Relaxed structures from a DFT study of ZrCp(NMe2)3 adsorbed on hydroxylated monoclinic HfO2(-111), with 2.3 terminal OH and 2.3 bridging OH per nm²

They can include metastable forms and reference structures, such as a clean host or a free molecule. Learned potentials proposed many of the starting structures, and made any amorphous part.

A slab (C11H35Hf36N3O78Zr), relaxed in r2SCAN+rVV10 with the first 45 atoms held:
164
Lattice="11.8704 0 0 -4.9449 11.0328 0 0 0 35" pbc="T T F"
H 5.751 0.775 5.004
H 0.148 4.439 5
H 6.411 8.122 5.001
O 6.536 0.742 5.556
O 0.933 4.409 5.553
O 7.196 8.091 5.554
H 7.313 2.317 5.789
H 1.708 5.995 5.787
H -3.897 9.674 5.787
O 7.827 3.063 6.194
O 2.221 6.74 6.193
O -3.384 10.418 6.194
O 10.59 0.437 6.717
O 4.985 4.115 6.717
O -0.62 7.793 6.717
O 4.18 0.523 6.891
O -1.425 4.201 6.891
O 4.84 7.878 6.891
O 1.743 1.992 7.309
Hf 9.5 2.307 7.263
O 8.008 5.67 7.308
Hf 3.895 5.984 7.263
O 2.403 9.348 7.307
Hf -1.71 9.662 7.263
Hf 6.26 0.164 7.485
O 8.253 0.694 7.528
Hf 3.756 2.563 7.468
Hf 0.655 3.841 7.484
O 2.648 4.372 7.528
Hf -1.849 6.241 7.467
Hf 6.92 7.519 7.484
O -2.957 8.05 7.527
Hf 4.416 9.918 7.467
Hf 0.508 0.409 7.787
Hf 6.774 4.087 7.787
Hf 1.168 7.764 7.787
O 5.817 2.115 8.188
O 0.213 5.793 8.187
O 6.478 9.47 8.187
O -0.555 2.245 8.378
O 5.71 5.923 8.378
O 0.104 9.6 8.378
O 8.502 3.201 8.729
O 2.897 6.879 8.728
O -2.708 10.556 8.728
O 3.696 2.767 9.434
O -1.903 6.445 9.435
O 4.358 10.113 9.431
O 6.612 0.146 9.784
O 1.01 3.829 9.789
O 7.271 7.503 9.795
O 0.204 0.296 9.936
O 6.47 3.986 9.946
O 0.865 7.65 9.939
Hf 5.489 1.982 10.293
Hf -0.11 5.655 10.295
Hf 6.154 9.325 10.289
Hf -0.269 2.277 10.54
Hf 0.389 9.629 10.533
O 4.222 0.412 10.612
O -1.379 4.093 10.612
Hf 5.991 5.964 10.608
O 4.883 7.767 10.621
O 9.624 1.683 10.67
Hf 8.508 3.503 10.746
O 4.02 5.355 10.693
O -1.588 9.035 10.672
Hf -2.701 10.847 10.75
Hf 2.917 7.164 10.761
Hf 8.362 0.124 10.969
Hf 2.757 3.789 10.986
Hf -2.85 7.473 10.984
O 2.431 9.14 11.347
O 1.767 1.789 11.351
O 8.04 5.48 11.352
O 7.233 1.961 11.492
O 1.635 5.629 11.52
O -3.983 9.301 11.515
O 4.547 2.995 11.845
O -1.049 6.681 11.847
O 5.222 10.356 11.836
O -0.287 2.53 12.569
O 5.984 6.235 12.642
O 0.378 9.889 12.562
O 8.81 3.523 12.91
O -2.411 10.862 12.911
O 8.019 0.009 13.043
O 3.211 7.201 12.969
O 2.421 3.645 13.078
O -3.167 7.342 13.086
Hf 1.461 1.674 13.502
Hf 7.72 5.366 13.491
Hf 2.121 9.032 13.475
O 5.595 1.392 13.764
Hf 7.591 1.929 13.777
Hf 4.488 3.21 13.812
O -0.002 5.064 13.751
Hf 1.999 5.587 13.802
Hf -1.103 6.877 13.808
Hf -3.619 9.274 13.805
Hf 5.163 10.591 13.785
O 6.263 8.752 13.876
O 0.252 0.09 14.006
Hf -1.26 3.468 14.032
O 6.513 3.768 13.977
O 0.91 7.435 14.03
Hf -0.603 10.817 14.019
Hf 4.963 7.183 14.248
O 9.66 1.569 14.408
O 4.058 5.215 14.403
O -1.52 8.921 14.403
O 3.902 9.106 14.477
O 3.243 1.636 14.556
O -2.336 5.336 14.577
O 0.406 2.696 15.092
O 6.771 6.344 15.129
O 1.082 10.074 15.092
H 0.938 3.462 15.469
H 7.307 7.077 15.509
H 1.602 10.831 15.467
O 7.34 1.35 15.733
O 1.74 4.871 15.721
O -3.751 8.694 15.773
H 4.462 2.622 16.14
H -2.861 8.656 16.138
H 8.183 1.272 16.188
H 5.673 3.961 16.171
H 2.561 4.698 16.206
H 2.686 8.516 16.245
H 2.44 6.796 16.58
N 4.49 7.432 16.602
H 4.649 9.547 16.696
C 5.059 3.293 16.783
C 3.043 7.669 16.834
H 6.208 8.699 16.784
H 7.7 4.813 17.09
C 5.164 8.66 17.088
H 5.742 2.616 17.313
H 2.674 2.55 17.724
N 4.175 4.028 17.669
H 7.686 7.422 17.654
H 2.852 7.938 17.879
C 7.379 5.248 18.024
Zr 4.93 5.874 18.195
H 5.109 8.742 18.186
C 7.363 6.633 18.316
C 3.342 3.092 18.406
H 2.133 5.654 18.491
H 3.958 2.344 18.927
H 2.731 3.603 19.147
C 6.873 4.556 19.147
H 6.744 3.487 19.232
C 2.284 6.102 19.477
H 1.677 7.017 19.514
C 6.846 6.796 19.619
N 3.689 6.379 19.751
C 6.536 5.513 20.131
H 6.704 7.739 20.126
H 1.875 5.404 20.221
H 6.109 5.295 21.097
C 3.815 6.938 21.079
H 3.206 7.848 21.177
H 4.845 7.201 21.305
H 3.462 6.233 21.846

A slab (C11H35Hf36N3O78Zr), relaxed in r2SCAN+rVV10 with the first 45 atoms held:
164
Lattice="11.8704 0 0 -4.9449 11.0328 0 0 0 35" pbc="T T F"
H 5.751 0.775 5.004
H 0.148 4.439 5
H 6.411 8.122 5.001
O 6.536 0.742 5.556
O 0.933 4.409 5.553
O 7.196 8.091 5.554
H 7.313 2.317 5.789
H 1.708 5.995 5.787
H -3.897 9.674 5.787
O 7.827 3.063 6.194
O 2.221 6.74 6.193
O -3.384 10.418 6.194
O 10.59 0.437 6.717
O 4.985 4.115 6.717
O -0.62 7.793 6.717
O 4.18 0.523 6.891
O -1.425 4.201 6.891
O 4.84 7.878 6.891
O 1.743 1.992 7.309
Hf 9.5 2.307 7.263
O 8.008 5.67 7.308
Hf 3.895 5.984 7.263
O 2.403 9.348 7.307
Hf -1.71 9.662 7.263
Hf 6.26 0.164 7.485
O 8.253 0.694 7.528
Hf 3.756 2.563 7.468
Hf 0.655 3.841 7.484
O 2.648 4.372 7.528
Hf -1.849 6.241 7.467
Hf 6.92 7.519 7.484
O -2.957 8.05 7.527
Hf 4.416 9.918 7.467
Hf 0.508 0.409 7.787
Hf 6.774 4.087 7.787
Hf 1.168 7.764 7.787
O 5.817 2.115 8.188
O 0.213 5.793 8.187
O 6.478 9.47 8.187
O -0.555 2.245 8.378
O 5.71 5.923 8.378
O 0.104 9.6 8.378
O 8.502 3.201 8.729
O 2.897 6.879 8.728
O -2.708 10.556 8.728
O 3.701 2.772 9.434
O -1.909 6.438 9.433
O 4.357 10.104 9.432
O 6.614 0.149 9.782
O 1.009 3.829 9.788
O 7.269 7.498 9.8
O 0.204 0.296 9.936
O 6.472 3.986 9.948
O 0.863 7.651 9.935
Hf 5.494 1.981 10.291
Hf -0.112 5.655 10.292
Hf 6.154 9.325 10.29
Hf -0.269 2.275 10.54
Hf 0.388 9.63 10.534
O 4.222 0.416 10.601
O -1.38 4.092 10.621
Hf 5.994 5.961 10.625
O 4.89 7.763 10.639
O 9.622 1.681 10.668
Hf 8.507 3.501 10.746
O 4.025 5.355 10.7
O -1.59 9.039 10.673
Hf -2.698 10.853 10.747
Hf 2.919 7.17 10.759
Hf 8.362 0.119 10.97
Hf 2.757 3.789 10.983
Hf -2.852 7.471 10.982
O 1.772 1.794 11.345
O 2.426 9.14 11.342
O 8.038 5.472 11.366
O 7.231 1.957 11.5
O 1.639 5.633 11.507
O -3.979 9.304 11.511
O -1.05 6.698 11.827
O 5.223 10.354 11.837
O 4.559 3.001 11.85
O -0.286 2.512 12.565
O 0.382 9.915 12.557
O 5.993 6.206 12.676
O 8.785 3.517 12.917
O -2.404 10.882 12.911
O 3.208 7.206 12.964
O 3.077 11.03 13.039
O 2.42 3.646 13.071
O -3.18 7.332 13.082
Hf 1.466 1.679 13.503
Hf 7.719 5.345 13.514
Hf 2.112 9.034 13.479
O -0.012 5.054 13.675
O 5.604 1.396 13.776
Hf 7.597 1.914 13.781
Hf 4.496 3.213 13.809
Hf 1.986 5.595 13.771
Hf -1.105 6.878 13.785
Hf -3.613 9.28 13.777
Hf 5.162 10.579 13.789
O 6.26 8.736 13.861
O 0.253 0.086 13.995
Hf -1.259 3.467 14.02
O 0.899 7.434 14
Hf -0.599 10.822 14.03
O 6.516 3.758 14.08
Hf 4.945 7.196 14.26
O 9.668 1.56 14.386
O 4.033 5.222 14.404
O -1.518 8.922 14.366
O -2.323 5.333 14.538
O 3.886 9.095 14.494
O 3.26 1.663 14.562
O 0.398 2.698 15.082
O 1.068 10.048 15.089
O 6.79 6.349 15.231
H 0.904 3.476 15.464
H 7.341 7.143 15.477
H 1.613 10.789 15.475
O 7.394 1.208 15.705
O 1.593 4.938 15.687
O -3.74 8.682 15.721
H 8.247 1.112 16.139
H -2.864 8.627 16.115
H 3.702 3.59 16.255
H 2.334 4.878 16.293
H 2.67 6.736 16.395
H 4.89 9.484 16.515
H -2.394 6.267 16.625
N 4.7 7.364 16.575
H 2.887 8.475 16.582
H 9.523 3.835 16.737
H 6.102 2.448 16.751
H 6.41 8.63 16.832
C 3.269 7.497 16.894
C 5.34 8.621 17.03
C 4.299 3.705 17.144
C 5.528 3.078 17.419
H 8.179 2.962 17.489
Zr 6.023 5.607 17.547
C 8.888 6.215 17.549
C 8.802 3.849 17.576
N 8.017 5.053 17.555
H 8.314 7.141 17.653
H 3.058 7.409 17.967
H 5.185 8.788 18.098
C 3.888 4.423 18.296
H 2.978 4.995 18.408
H -2.278 6.182 18.393
H 9.41 3.77 18.492
C 5.871 3.393 18.759
H 6.761 3.074 19.278
C 4.853 4.2 19.302
N 6.269 6.682 19.319
H 4.277 7.391 19.358
H 8.128 5.859 19.878
C 5.147 7.289 20.005
H 4.822 4.594 20.305
C 7.285 6.387 20.312
H 5.401 8.292 20.378
H 7.652 7.311 20.783
H 4.838 6.695 20.881
H 6.877 5.759 21.123

A slab (C11H35Hf36N3O78Zr), relaxed in r2SCAN+rVV10 with the first 45 atoms held:
164
Lattice="11.8704 0 0 -4.9449 11.0328 0 0 0 35" pbc="T T F"
H 5.751 0.775 5.004
H 0.148 4.439 5
H 6.411 8.122 5.001
O 6.536 0.742 5.556
O 0.933 4.409 5.553
O 7.196 8.091 5.554
H 7.313 2.317 5.789
H 1.708 5.995 5.787
H -3.897 9.674 5.787
O 7.827 3.063 6.194
O 2.221 6.74 6.193
O -3.384 10.418 6.194
O 10.59 0.437 6.717
O 4.985 4.115 6.717
O -0.62 7.793 6.717
O 4.18 0.523 6.891
O -1.425 4.201 6.891
O 4.84 7.878 6.891
O 1.743 1.992 7.309
Hf 9.5 2.307 7.263
O 8.008 5.67 7.308
Hf 3.895 5.984 7.263
O 2.403 9.348 7.307
Hf -1.71 9.662 7.263
Hf 6.26 0.164 7.485
O 8.253 0.694 7.528
Hf 3.756 2.563 7.468
Hf 0.655 3.841 7.484
O 2.648 4.372 7.528
Hf -1.849 6.241 7.467
Hf 6.92 7.519 7.484
O -2.957 8.05 7.527
Hf 4.416 9.918 7.467
Hf 0.508 0.409 7.787
Hf 6.774 4.087 7.787
Hf 1.168 7.764 7.787
O 5.817 2.115 8.188
O 0.213 5.793 8.187
O 6.478 9.47 8.187
O -0.555 2.245 8.378
O 5.71 5.923 8.378
O 0.104 9.6 8.378
O 8.502 3.201 8.729
O 2.897 6.879 8.728
O -2.708 10.556 8.728
O 3.701 2.774 9.436
O -1.909 6.434 9.431
O 4.357 10.106 9.433
O 6.614 0.148 9.783
O 1.011 3.829 9.79
O 7.267 7.499 9.798
O 0.204 0.297 9.935
O 6.47 3.984 9.95
O 0.864 7.651 9.935
Hf 5.493 1.981 10.294
Hf -0.11 5.653 10.289
Hf 6.153 9.326 10.291
Hf -0.269 2.275 10.541
Hf 0.39 9.63 10.535
O 4.223 0.415 10.602
O -1.378 4.09 10.621
Hf 5.992 5.961 10.626
O 4.889 7.763 10.635
O 9.623 1.679 10.667
Hf 8.508 3.498 10.745
O 4.024 5.355 10.704
O -1.59 9.039 10.668
Hf -2.697 10.852 10.745
Hf 2.92 7.17 10.761
Hf 8.362 0.117 10.972
Hf 2.758 3.788 10.989
Hf -2.853 7.472 10.974
O 1.773 1.793 11.345
O 2.427 9.14 11.345
O 8.04 5.471 11.36
O 7.232 1.955 11.5
O 1.638 5.633 11.513
O -3.98 9.307 11.509
O -1.046 6.702 11.817
O 5.223 10.353 11.84
O 4.55 2.994 11.857
O -0.284 2.507 12.568
O 0.382 9.908 12.561
O 5.997 6.217 12.673
O 8.794 3.512 12.913
O -2.402 10.878 12.906
O 3.207 7.213 12.97
O 3.079 11.026 13.044
O 2.41 3.641 13.085
O -3.177 7.337 13.068
Hf 1.473 1.669 13.498
Hf 7.721 5.343 13.504
Hf 2.115 9.032 13.486
O -0.017 5.057 13.683
O 5.606 1.391 13.776
Hf 7.599 1.911 13.782
Hf 4.491 3.206 13.82
Hf 1.996 5.599 13.771
Hf -1.11 6.884 13.77
Hf -3.613 9.279 13.77
Hf 5.162 10.575 13.794
O 6.261 8.735 13.858
O 0.255 0.083 14
Hf -1.261 3.466 14.015
O 0.897 7.431 14.013
Hf -0.597 10.821 14.034
O 6.519 3.756 14.054
Hf 4.955 7.192 14.274
O 9.672 1.558 14.39
O 4.04 5.212 14.373
O -1.522 8.923 14.367
O -2.323 5.341 14.521
O 3.889 9.091 14.504
O 3.26 1.652 14.565
O 0.416 2.699 15.086
O 1.068 10.047 15.094
O 6.818 6.351 15.215
H 0.966 3.429 15.466
H 7.369 7.154 15.454
H 1.607 10.791 15.482
O 7.382 1.223 15.708
O 1.683 5.029 15.725
O -3.743 8.653 15.71
H -2.869 8.6 16.106
H 8.227 1.112 16.153
H 0.893 5.353 16.167
H 5.888 2.691 16.381
H 3.578 4.221 16.42
H 2.822 8.193 16.468
H 9.754 3.987 16.641
H -2.196 6.378 16.621
N 4.782 7.37 16.601
H 4.752 9.499 16.573
H 2.886 6.431 16.707
H 6.375 8.79 16.75
C 3.356 7.375 16.969
C 5.329 8.68 17.028
H 8.337 3.061 17.165
C 5.461 3.262 17.195
C 4.279 4.033 17.217
C 8.967 3.911 17.419
N 8.207 5.128 17.492
Zr 6.193 5.676 17.56
C -2.771 6.269 17.553
H 8.547 7.197 17.731
H 3.208 7.545 18.043
H 5.247 8.81 18.11
H 9.503 3.691 18.357
H -2.047 6.167 18.376
C 6.037 3.32 18.489
C 4.131 4.566 18.52
H 6.944 2.829 18.803
H 3.329 5.21 18.846
C 5.211 4.116 19.307
N 6.471 6.734 19.337
H 4.471 7.413 19.408
H 8.345 5.918 19.86
C 5.338 7.284 20.053
H 5.39 4.356 20.344
C 7.518 6.464 20.305
H 5.577 8.266 20.485
H 7.905 7.398 20.738
H 5.034 6.632 20.89
H 7.136 5.861 21.146

A slab (C11H35Hf36N3O78Zr), relaxed in r2SCAN+rVV10 with the first 45 atoms held:
164
Lattice="11.8704 0 0 -4.9449 11.0328 0 0 0 35" pbc="T T F"
H 5.751 0.775 5.004
H 0.148 4.439 5
H 6.411 8.122 5.001
O 6.536 0.742 5.556
O 0.933 4.409 5.553
O 7.196 8.091 5.554
H 7.313 2.317 5.789
H 1.708 5.995 5.787
H -3.897 9.674 5.787
O 7.827 3.063 6.194
O 2.221 6.74 6.193
O -3.384 10.418 6.194
O 10.59 0.437 6.717
O 4.985 4.115 6.717
O -0.62 7.793 6.717
O 4.18 0.523 6.891
O -1.425 4.201 6.891
O 4.84 7.878 6.891
O 1.743 1.992 7.309
Hf 9.5 2.307 7.263
O 8.008 5.67 7.308
Hf 3.895 5.984 7.263
O 2.403 9.348 7.307
Hf -1.71 9.662 7.263
Hf 6.26 0.164 7.485
O 8.253 0.694 7.528
Hf 3.756 2.563 7.468
Hf 0.655 3.841 7.484
O 2.648 4.372 7.528
Hf -1.849 6.241 7.467
Hf 6.92 7.519 7.484
O -2.957 8.05 7.527
Hf 4.416 9.918 7.467
Hf 0.508 0.409 7.787
Hf 6.774 4.087 7.787
Hf 1.168 7.764 7.787
O 5.817 2.115 8.188
O 0.213 5.793 8.187
O 6.478 9.47 8.187
O -0.555 2.245 8.378
O 5.71 5.923 8.378
O 0.104 9.6 8.378
O 8.502 3.201 8.729
O 2.897 6.879 8.728
O -2.708 10.556 8.728
O 3.701 2.766 9.435
O -1.907 6.437 9.432
O 4.358 10.122 9.433
O 6.616 0.15 9.788
O 1.006 3.824 9.795
O 7.274 7.502 9.785
O 0.206 0.307 9.947
O 6.471 3.973 9.939
O 0.865 7.652 9.936
Hf 5.496 1.977 10.294
Hf -0.112 5.648 10.289
Hf 6.152 9.337 10.293
Hf 5.996 5.952 10.533
Hf 0.391 9.633 10.539
O 4.226 0.415 10.611
Hf -0.273 2.286 10.609
O -1.38 4.088 10.621
O 4.884 7.768 10.611
O 9.627 1.677 10.691
O 4.018 5.358 10.672
Hf 2.906 7.171 10.747
O -1.586 9.037 10.672
Hf -2.702 10.856 10.748
Hf 8.523 3.488 10.762
Hf 8.364 0.113 10.985
Hf 2.756 3.795 10.982
Hf -2.848 7.477 10.974
O 8.039 5.462 11.349
O 2.428 9.146 11.35
O 1.773 1.801 11.356
O 7.241 1.951 11.515
O 1.623 5.624 11.509
O -3.977 9.313 11.498
O 4.558 3.005 11.842
O -1.045 6.677 11.84
O 5.213 10.353 11.846
O -0.284 2.553 12.646
O 5.99 6.218 12.56
O 0.374 9.889 12.568
O 3.196 7.185 12.906
O -2.401 10.877 12.914
O 8.822 3.519 12.966
O 2.439 3.665 13.081
O -3.186 7.358 13.053
O 3.089 11.005 13.078
Hf 1.457 1.688 13.497
Hf 7.729 5.35 13.481
Hf 2.121 9.03 13.498
O 5.606 1.386 13.744
Hf 7.606 1.913 13.797
Hf 4.505 3.201 13.801
Hf 1.989 5.602 13.789
Hf -1.106 6.906 13.791
O 6.258 8.75 13.77
Hf -3.617 9.284 13.787
Hf 5.154 10.566 13.812
O -0.005 5.079 13.864
O 0.25 0.09 13.998
O 6.517 3.758 14.025
Hf 5.005 7.137 14.018
O 0.908 7.45 13.995
Hf -0.598 10.825 14.032
Hf -1.292 3.499 14.254
O 9.672 1.541 14.421
O 4.091 5.242 14.39
O -1.549 8.925 14.415
O -2.369 5.408 14.499
O 3.904 8.988 14.544
O 3.275 1.662 14.575
O 0.525 2.703 15.112
O 6.685 6.388 15.093
O 1.072 10.055 15.092
H 1.066 3.439 15.481
H 7.208 7.143 15.471
H 1.604 10.822 15.464
O 7.343 1.211 15.712
O -3.878 8.686 15.735
O 1.867 5.046 15.755
H 2.751 4.994 16.13
H 4.871 10.055 16.145
H 8.175 1.089 16.191
H -3.039 8.619 16.202
H 6.396 11.021 16.294
H 8.356 4.711 16.37
H -1.486 5.86 16.544
N -1.639 3.747 16.698
H 0.068 5.035 16.748
H 8.235 2.991 16.767
C 5.578 10.538 16.841
H 2.677 2.494 16.999
C 8.785 3.908 16.976
C -0.98 5.027 17.048
H -2.472 11.023 17.268
H 6.017 9.701 17.4
H 3.085 10.333 17.603
N 9.801 0.437 17.694
H 1.436 3.509 17.714
N 1.047 1.433 17.803
C 1.962 2.552 17.832
Zr -0.88 2.074 18.045
H 8.596 4.181 18.02
C 1.729 0.191 18.055
H -1.04 5.244 18.119
H -3.908 10.383 18.067
C 3.757 10.784 18.345
H 2.529 2.596 18.777
H 8.112 0.439 18.948
H 2.275 0.21 19.014
H 4.116 9.968 18.991
H 9.742 4.597 19.773
C 10.192 3.64 19.98
H 8.438 2.291 20.064
C 9.505 2.426 20.145
H 0.493 4.13 20.077
C -0.296 3.396 20.15
C 10.463 1.421 20.43
C -0.131 2.024 20.451
H 10.254 0.376 20.604
H 0.807 1.522 20.634

A slab (C11H35Hf36N3O78Zr), relaxed in r2SCAN+rVV10 with the first 45 atoms held:
164
Lattice="11.8704 0 0 -4.9449 11.0328 0 0 0 35" pbc="T T F"
H 5.751 0.775 5.004
H 0.148 4.439 5
H 6.411 8.122 5.001
O 6.536 0.742 5.556
O 0.933 4.409 5.553
O 7.196 8.091 5.554
H 7.313 2.317 5.789
H 1.708 5.995 5.787
H -3.897 9.674 5.787
O 7.827 3.063 6.194
O 2.221 6.74 6.193
O -3.384 10.418 6.194
O 10.59 0.437 6.717
O 4.985 4.115 6.717
O -0.62 7.793 6.717
O 4.18 0.523 6.891
O -1.425 4.201 6.891
O 4.84 7.878 6.891
O 1.743 1.992 7.309
Hf 9.5 2.307 7.263
O 8.008 5.67 7.308
Hf 3.895 5.984 7.263
O 2.403 9.348 7.307
Hf -1.71 9.662 7.263
Hf 6.26 0.164 7.485
O 8.253 0.694 7.528
Hf 3.756 2.563 7.468
Hf 0.655 3.841 7.484
O 2.648 4.372 7.528
Hf -1.849 6.241 7.467
Hf 6.92 7.519 7.484
O -2.957 8.05 7.527
Hf 4.416 9.918 7.467
Hf 0.508 0.409 7.787
Hf 6.774 4.087 7.787
Hf 1.168 7.764 7.787
O 5.817 2.115 8.188
O 0.213 5.793 8.187
O 6.478 9.47 8.187
O -0.555 2.245 8.378
O 5.71 5.923 8.378
O 0.104 9.6 8.378
O 8.502 3.201 8.729
O 2.897 6.879 8.728
O -2.708 10.556 8.728
O 3.701 2.774 9.442
O -1.905 6.442 9.433
O 4.359 10.122 9.433
O 6.611 0.155 9.79
O 1.014 3.824 9.795
O 7.273 7.502 9.783
O 0.206 0.3 9.938
O 6.471 3.976 9.942
O 0.865 7.653 9.939
Hf 5.481 1.986 10.313
Hf -0.11 5.652 10.296
Hf 6.151 9.331 10.294
Hf -0.265 2.278 10.545
Hf 5.998 5.954 10.547
Hf 0.392 9.634 10.542
O 4.221 0.413 10.615
O -1.38 4.091 10.614
O 4.885 7.768 10.612
O 9.624 1.682 10.675
O 4.024 5.357 10.686
Hf 2.908 7.172 10.749
O -1.585 9.036 10.673
Hf 8.512 3.496 10.75
Hf -2.7 10.847 10.752
Hf 8.36 0.119 10.981
Hf 2.768 3.789 11.01
Hf -2.849 7.474 10.981
O 2.43 9.152 11.345
O 1.771 1.791 11.362
O 8.037 5.473 11.354
O 7.236 1.951 11.515
O 1.637 5.627 11.507
O -3.978 9.301 11.501
O -1.057 6.686 11.841
O 5.211 10.361 11.846
O 4.547 2.992 11.887
O -0.285 2.529 12.575
O 5.993 6.228 12.577
O 0.384 9.902 12.572
O 8.812 3.528 12.916
O 3.199 7.217 12.915
O -2.413 10.859 12.913
O 2.42 3.654 13.112
O -3.175 7.339 13.083
O 3.085 11.014 13.079
Hf 1.466 1.673 13.507
Hf 7.737 5.362 13.504
Hf 2.134 9.037 13.498
O -0.02 5.07 13.717
O 6.257 8.752 13.749
O 5.598 1.392 13.802
Hf 7.592 1.929 13.787
Hf 1.98 5.616 13.794
Hf -1.113 6.886 13.805
Hf -3.622 9.28 13.804
Hf 5.154 10.567 13.808
Hf 4.48 3.219 13.891
O 0.24 0.094 14.014
Hf -1.258 3.47 14.032
O 6.517 3.777 13.985
Hf 5.003 7.148 14.038
O 0.895 7.457 13.981
Hf -0.606 10.812 14.04
O 9.663 1.57 14.405
O 4.047 5.271 14.388
O -1.545 8.919 14.418
O 3.239 1.617 14.559
O -2.346 5.34 14.582
O 3.923 9.023 14.574
O 0.421 2.725 15.104
O 6.694 6.4 15.096
O 1.093 10.048 15.09
H 0.925 3.499 15.474
H 7.209 7.152 15.492
H 1.628 10.79 15.469
O 7.349 1.322 15.734
O 1.655 5.07 15.717
O -3.896 8.698 15.741
H 5.338 2.224 16.107
H 8.169 1.277 16.232
H 2.436 4.982 16.276
H -3.088 8.652 16.26
C 4.919 3.068 16.644
H 6.728 4.343 16.874
H 2.802 2.483 17.046
C 5.704 4.14 17.145
H -1.107 10.943 17.108
C 3.624 3.161 17.225
H 5.561 0.344 17.282
C -0.243 10.951 17.808
C 4.904 4.896 18.014
H 0.006 9.901 18.019
C 3.619 4.289 18.072
H 8.59 0.908 18.349
H 8.805 3.374 18.318
H 5.203 5.788 18.545
H 2.779 4.643 18.653
N 4.419 0.659 19.016
Zr 5.23 2.545 19.143
H 2.413 0.012 19.227
H 7.228 0.18 19.226
C 7.946 1.002 19.239
C 8.209 3.375 19.247
N 7.266 2.279 19.283
H 7.697 4.338 19.312
C 3.359 0.056 19.79
H 8.598 0.868 20.115
H 8.917 3.321 20.086
H -1.332 10.058 20.074
H 2.636 3.11 20.556
H 3.186 0.621 20.707
N 4.689 3.204 21.012
C 3.305 3.47 21.342
H 3.11 4.545 21.484
H 6.613 3.428 21.809
C 5.576 3.639 22.071
H 3.015 2.96 22.272
H 5.48 4.718 22.266
H 5.353 3.12 23.014

A slab (C11H35Hf36N3O78Zr), relaxed in r2SCAN+rVV10 with the first 45 atoms held:
164
Lattice="11.8704 0 0 -4.9449 11.0328 0 0 0 35" pbc="T T F"
H 5.751 0.775 5.004
H 0.148 4.439 5
H 6.411 8.122 5.001
O 6.536 0.742 5.556
O 0.933 4.409 5.553
O 7.196 8.091 5.554
H 7.313 2.317 5.789
H 1.708 5.995 5.787
H -3.897 9.674 5.787
O 7.827 3.063 6.194
O 2.221 6.74 6.193
O -3.384 10.418 6.194
O 10.59 0.437 6.717
O 4.985 4.115 6.717
O -0.62 7.793 6.717
O 4.18 0.523 6.891
O -1.425 4.201 6.891
O 4.84 7.878 6.891
O 1.743 1.992 7.309
Hf 9.5 2.307 7.263
O 8.008 5.67 7.308
Hf 3.895 5.984 7.263
O 2.403 9.348 7.307
Hf -1.71 9.662 7.263
Hf 6.26 0.164 7.485
O 8.253 0.694 7.528
Hf 3.756 2.563 7.468
Hf 0.655 3.841 7.484
O 2.648 4.372 7.528
Hf -1.849 6.241 7.467
Hf 6.92 7.519 7.484
O -2.957 8.05 7.527
Hf 4.416 9.918 7.467
Hf 0.508 0.409 7.787
Hf 6.774 4.087 7.787
Hf 1.168 7.764 7.787
O 5.817 2.115 8.188
O 0.213 5.793 8.187
O 6.478 9.47 8.187
O -0.555 2.245 8.378
O 5.71 5.923 8.378
O 0.104 9.6 8.378
O 8.502 3.201 8.729
O 2.897 6.879 8.728
O -2.708 10.556 8.728
O 3.704 2.772 9.436
O -1.904 6.44 9.433
O 4.355 10.122 9.431
O 6.615 0.158 9.793
O 1.007 3.825 9.805
O 7.277 7.499 9.779
O 0.201 0.302 9.948
O 6.473 3.974 9.942
O 0.864 7.652 9.937
Hf 5.485 1.981 10.294
Hf -0.109 5.65 10.295
Hf 6.156 9.329 10.286
Hf 5.999 5.953 10.539
Hf 0.389 9.633 10.54
O 4.223 0.41 10.604
Hf -0.278 2.284 10.617
O -1.381 4.089 10.613
O 4.881 7.766 10.598
O 9.615 1.679 10.692
O 4.023 5.353 10.689
Hf 2.907 7.167 10.746
O -1.58 9.033 10.676
Hf -2.705 10.849 10.746
Hf 8.529 3.502 10.754
Hf 8.36 0.109 10.98
Hf 2.756 3.791 10.993
Hf -2.845 7.474 10.979
O 1.775 1.796 11.347
O 2.428 9.145 11.344
O 8.044 5.47 11.35
O 7.238 1.965 11.527
O 1.626 5.63 11.514
O -3.978 9.302 11.493
O 5.199 10.342 11.832
O 4.546 2.96 11.86
O -1.05 6.667 11.85
O -0.304 2.52 12.644
O 6.002 6.248 12.555
O 0.393 9.915 12.575
O 3.193 7.214 12.912
O -2.406 10.849 12.897
O 8.842 3.545 12.969
O 2.435 3.669 13.084
O -3.168 7.355 13.068
O 3.058 11.005 13.083
Hf 1.444 1.678 13.478
Hf 7.741 5.374 13.494
Hf 2.141 9.03 13.489
Hf 7.609 1.97 13.716
O 6.268 8.736 13.738
Hf 4.489 3.211 13.829
Hf 1.978 5.608 13.801
Hf -1.109 6.894 13.811
Hf -3.617 9.28 13.805
Hf 5.165 10.543 13.786
O 5.65 1.389 13.867
O 6.499 3.79 13.913
O -0.024 5.082 13.866
O 0.25 0.075 14.025
Hf 5.007 7.143 14.02
O 0.902 7.464 13.984
Hf -0.618 10.821 14.024
O 9.655 1.478 14.345
Hf -1.297 3.489 14.311
O 4.076 5.261 14.356
O -1.538 8.941 14.433
O 3.267 1.621 14.52
O -2.379 5.41 14.585
O 3.922 9.018 14.575
O 0.587 2.735 15.058
O 6.672 6.393 15.088
O 1.073 10.035 15.131
H 1.108 3.462 15.472
H 7.191 7.149 15.478
H 1.601 10.731 15.547
O 7.973 8.66 15.735
H 8.565 1.55 15.826
O 1.826 5.082 15.76
O 7.638 1.861 15.866
H 5.389 2.208 16.054
H 4.232 3.607 16.139
H 2.658 5.078 16.242
H -3.093 8.605 16.257
N 10.1 3.289 16.569
C 4.925 2.95 16.706
H -1.319 5.354 16.744
H 10.217 1.167 16.801
H 8.113 5.54 16.853
H -0.116 1.992 16.966
H 0.068 4.299 17.006
C 10.685 2.079 17.18
C -1.008 4.404 17.173
H 4.248 2.402 17.387
N 5.903 3.754 17.376
H 4.677 5.461 17.526
Zr 7.797 2.987 17.804
H 6.564 0 17.869
C 8.255 5.858 17.89
H -2.687 6.443 17.936
H 7.427 6.54 18.131
C 5.206 4.742 18.174
H 10.576 2.098 18.272
H -1.168 4.452 18.256
H 9.149 0.128 18.548
C 6.994 0.67 18.599
H 4.446 4.273 18.823
N 8.3 4.722 18.795
H 5.891 5.296 18.81
C 8.362 0.746 18.949
H 5.231 1.813 19.33
C 6.292 1.618 19.37
C 8.508 1.755 19.926
C 8.642 5.167 20.124
H -2.292 5.744 20.114
C 7.224 2.297 20.181
H 9.431 2.054 20.399
H 7.868 5.83 20.542
H 8.776 4.33 20.807
H 6.987 3.089 20.873
